Relaxed structures: Ibam SiS2(010) on Cmc21 SrBi2Ta2O9(100)

1 cell of SiS2(010) on 1 of SrBi2Ta2O9(100), with [001] along [001]; the film is strained by −0.1% and −0.8% in the plane and +0.9% along its normal. The learned potential PET-MAD placed the film on the substrate, for up to three pairs of terminations. DFT then relaxed up to 6 Å on each side of the interface, with the rest of the substrate held and the rest of the film rigid, and the same atoms of each slab alone.

The interface (8 Bi, 36 O, 16 S, 8 Si, 4 Sr and 8 Ta atoms), relaxed in r2SCAN+rVV10:
80
Lattice="5.518 0 0 0 5.5331 0 0 0 57.6" pbc="T T F"
O 1.393 0.342 6.835
O 4.155 5.213 6.835
Bi 5.297 0.95 7.945
Bi 2.537 4.596 7.933
O 2.872 0.779 9.246
O 0.115 4.758 9.246
Ta 2.834 1.353 11.047
O 4.294 2.709 10.985
O 1.533 2.82 10.991
Ta 0.074 4.178 11.046
O 1.445 0.042 11.505
O 4.205 5.49 11.506
Sr 0.034 1.392 13.123
O 2.891 1.611 13.123
O 0.132 3.922 13.123
Sr 2.792 4.141 13.123
O 1.41 0.084 14.836
O 4.169 5.449 14.836
Ta 2.833 1.373 15.224
O 4.364 2.648 15.224
O 1.605 2.885 15.224
Ta 0.073 4.16 15.224
O 2.911 1.032 17.073
O 0.152 4.501 17.073
Bi 5.305 1.216 18.067
Bi 2.546 4.317 18.067
O 1.296 0.055 19.344
O 4.055 2.712 19.279
O 1.296 2.821 19.279
O 4.055 5.478 19.344
Bi 2.546 1.55 20.556
Bi 5.305 3.983 20.556
O 0.152 1.734 21.55
O 2.911 3.799 21.55
O 1.605 0.118 23.399
Ta 0.073 1.393 23.398
Ta 2.833 4.14 23.398
O 4.364 5.415 23.399
O 4.169 2.682 23.787
O 1.41 2.851 23.787
O 0.132 1.156 25.5
Sr 2.792 1.375 25.5
Sr 0.034 4.158 25.5
O 2.891 4.378 25.5
O 4.207 2.727 27.109
O 1.448 2.806 27.109
O 1.524 0.05 27.649
Ta 0.071 1.416 27.575
Ta 2.83 4.119 27.574
O 4.283 5.483 27.649
O 0.13 2.024 29.364
O 2.89 3.51 29.363
Bi 2.479 1.8 30.684
Bi 5.239 3.742 30.676
O 4.15 2.382 31.74
O 1.389 3.165 31.739
S 2.244 1.178 33.96
S 5.003 4.372 33.958
Si 0.863 0.009 35.09
Si 3.623 0.007 35.09
S 5.001 1.167 36.233
S 2.242 4.381 36.232
S 2.232 1.611 38.769
S 4.99 3.938 38.764
Si 0.854 2.779 39.899
Si 3.612 2.774 39.9
S 4.993 1.616 41.036
S 2.234 3.943 41.029
S 2.231 1.172 43.556
S 4.991 4.377 43.56
Si 0.853 0.008 44.691
Si 3.612 0.012 44.691
S 4.993 1.176 45.82
S 2.233 4.383 45.828
S 2.228 1.626 48.429
S 4.987 3.931 48.43
Si 0.849 2.781 49.578
Si 3.608 2.777 49.576
S 4.989 1.636 50.736
S 2.232 3.917 50.739

The strained slab of Ibam SiS2(010) alone (16 S and 8 Si atoms), relaxed in r2SCAN+rVV10:
24
Lattice="5.518 0 0 0 5.5331 0 0 0 30.24" pbc="T T F"
S 2.223 1.147 6.681
S 4.982 4.394 6.684
Si 0.843 0.007 7.84
Si 3.602 0.005 7.839
S 4.981 1.162 8.983
S 2.223 4.384 8.983
S 2.225 1.61 11.588
S 4.983 3.938 11.584
Si 0.846 2.779 12.719
Si 3.604 2.774 12.719
S 2.226 3.943 13.849
S 4.985 1.616 13.856
S 2.224 1.172 16.376
S 4.984 4.377 16.38
Si 0.845 0.008 17.511
Si 3.605 0.012 17.51
S 4.985 1.176 18.64
S 2.226 4.383 18.648
S 2.221 1.626 21.249
S 4.98 3.931 21.25
Si 0.842 2.781 22.398
Si 3.601 2.777 22.396
S 4.982 1.636 23.555
S 2.225 3.916 23.559
